Relaxed crystal structures

Ta3Nb6Mo (P21/m), relaxed in r2SCAN:
{"group": "P2_1/m", "cell": {"a": 8.051, "b": 4.638, "c": 9.862, "beta": 105.37}, "sites": [["Ta", "2e", 0.0472, 0.25, 0.3992], ["Ta", "2e", 0.2481, 0.25, 0.005], ["Ta", "2e", 0.855, 0.25, 0.8007], ["Nb", "2e", 0.1573, 0.25, 0.6972], ["Nb", "2e", 0.3558, 0.25, 0.308], ["Nb", "2e", 0.5477, 0.25, 0.8927], ["Nb", "2e", 0.6495, 0.25, 0.195], ["Nb", "2e", 0.7417, 0.25, 0.4994], ["Nb", "2e", 0.9477, 0.25, 0.1011], ["Mo", "2e", 0.4503, 0.25, 0.5998]]}

TaMoMn4 (P63mc), relaxed in r2SCAN:
{"group": "P6_3mc", "cell": {"a": 4.953, "c": 7.911}, "sites": [["Ta", "2b", "1/3", "2/3", 0.063], ["Mo", "2b", "1/3", "2/3", 0.4235], ["Mn", "2a", 0, 0, -0.0064], ["Mn", "6c", 0.8274, 0.1726, 0.2436]]}

TaMoMn4 (P63mc), no spin, relaxed in r2SCAN:
{"group": "P6_3mc", "cell": {"a": 4.729, "c": 7.734}, "sites": [["Ta", "2b", "1/3", "2/3", 0.063], ["Mo", "2b", "1/3", "2/3", 0.437], ["Mn", "2a", 0, 0, 0.0133], ["Mn", "6c", 0.8288, 0.1712, 0.2544]]}

TaMoFe4 (P63mc), relaxed in r2SCAN:
{"group": "P6_3mc", "cell": {"a": 4.837, "c": 7.902}, "sites": [["Ta", "2b", "1/3", "2/3", 0.063], ["Mo", "2b", "1/3", "2/3", 0.4428], ["Fe", "2a", 0, 0, 0.0009], ["Fe", "6c", 0.831, 0.169, 0.2522]]}

HfTaMoFe6 (I41md), relaxed in r2SCAN:
{"group": "I4_1md", "cell": {"a": 4.877, "c": 20.678}, "sites": [["Hf", "4a", 0, 0, 0], ["Ta", "4a", 0, 0, 0.3408], ["Mo", "4a", 0, 0, 0.6669], ["Fe", "8b", 0, 0.2493, 0.1268], ["Fe", "8b", 0, 0.249, 0.4615], ["Fe", "8b", 0, 0.2511, 0.7945]]}

TaMoFe4Al2 (P4/mmm), relaxed in r2SCAN:
{"group": "P4/mmm", "cell": {"a": 4.182, "c": 5.975}, "sites": [["Ta", "1a", 0, 0, 0], ["Mo", "1d", 0.5, 0.5, 0.5], ["Al", "1b", 0, 0, 0.5], ["Al", "1c", 0.5, 0.5, 0], ["Fe", "4i", 0, 0.5, 0.2555]]}

Ta3MoMn4 (Im-3m), relaxed in r2SCAN:
{"group": "Im-3m", "cell": {"a": 6.053}, "sites": [["Mo", "2a", 0, 0, 0], ["Ta", "6b", 0, 0.5, 0.5], ["Mn", "8c", 0.25, 0.25, 0.25]]}

TaMoCo4Zn2 (P4/mmm), relaxed in r2SCAN:
{"group": "P4/mmm", "cell": {"a": 4.18, "c": 5.792}, "sites": [["Ta", "1a", 0, 0, 0], ["Mo", "1d", 0.5, 0.5, 0.5], ["Zn", "1b", 0, 0, 0.5], ["Zn", "1c", 0.5, 0.5, 0], ["Co", "4i", 0, 0.5, 0.2585]]}

TaMoCo4ZnGa (P4/mmm), relaxed in r2SCAN:
{"group": "P4/mmm", "cell": {"a": 4.153, "c": 5.854}, "sites": [["Ta", "1a", 0, 0, 0], ["Mo", "1d", 0.5, 0.5, 0.5], ["Zn", "1b", 0, 0, 0.5], ["Ga", "1c", 0.5, 0.5, 0], ["Co", "4i", 0, 0.5, 0.2532]]}

Li2TaMoCo4 (P4/mmm), relaxed in PBEsol:
{"group": "P4/mmm", "cell": {"a": 3.989, "c": 5.872}, "sites": [["Ta", "1a", 0, 0, 0], ["Mo", "1d", 0.5, 0.5, 0.5], ["Li", "1b", 0, 0, 0.5], ["Li", "1c", 0.5, 0.5, 0], ["Co", "4i", 0, 0.5, 0.2581]]}

TaMoFe4GaGe (P4/mmm), relaxed in r2SCAN:
{"group": "P4/mmm", "cell": {"a": 4.165, "c": 6.007}, "sites": [["Ta", "1a", 0, 0, 0], ["Mo", "1d", 0.5, 0.5, 0.5], ["Ga", "1b", 0, 0, 0.5], ["Ge", "1c", 0.5, 0.5, 0], ["Fe", "4i", 0, 0.5, 0.2537]]}

TaMoMnFe3 (P63mc), relaxed in r2SCAN:
{"group": "P6_3mc", "cell": {"a": 4.801, "c": 7.95}, "sites": [["Ta", "2b", "1/3", "2/3", 0.063], ["Mo", "2b", "1/3", "2/3", 0.4405], ["Mn", "2a", 0, 0, -0.002], ["Fe", "6c", 0.8293, 0.1707, 0.2524]]}

TaMoMn4Al2 (P4/mmm), relaxed in r2SCAN:
{"group": "P4/mmm", "cell": {"a": 4.354, "c": 6.153}, "sites": [["Ta", "1a", 0, 0, 0], ["Mo", "1d", 0.5, 0.5, 0.5], ["Al", "1b", 0, 0, 0.5], ["Al", "1c", 0.5, 0.5, 0], ["Mn", "4i", 0, 0.5, 0.2552]]}

TaMoMn4Al2 (P4/mmm), relaxed in PBEsol:
{"group": "P4/mmm", "cell": {"a": 4.153, "c": 5.88}, "sites": [["Ta", "1a", 0, 0, 0], ["Mo", "1d", 0.5, 0.5, 0.5], ["Al", "1b", 0, 0, 0.5], ["Al", "1c", 0.5, 0.5, 0], ["Mn", "4i", 0, 0.5, 0.2563]]}

TaMoMn2Fe2Al2 (R-3m), relaxed in r2SCAN:
{"group": "R-3m", "cell": {"a": 4.241, "c": 20.855}, "sites": [["Ta", "3a", 0, 0, 0], ["Mo", "3b", 0, 0, 0.5], ["Mn", "6c", 0, 0, 0.1282], ["Al", "6c", 0, 0, 0.2527], ["Fe", "6c", 0, 0, 0.3774]]}

ScTa2Mo2Co10Zn5 (I4/mmm), relaxed in r2SCAN:
{"group": "I4/mmm", "cell": {"a": 4.211, "c": 28.945}, "sites": [["Sc", "2a", 0, 0, 0], ["Ta", "4e", 0, 0, 0.2005], ["Mo", "4e", 0, 0, 0.4005], ["Zn", "4e", 0, 0, 0.1015], ["Zn", "4e", 0, 0, 0.3007], ["Zn", "2b", 0, 0, 0.5], ["Co", "8g", 0, 0.5, 0.0551], ["Co", "8g", 0, 0.5, 0.1501], ["Co", "4d", 0, 0.5, 0.25]]}
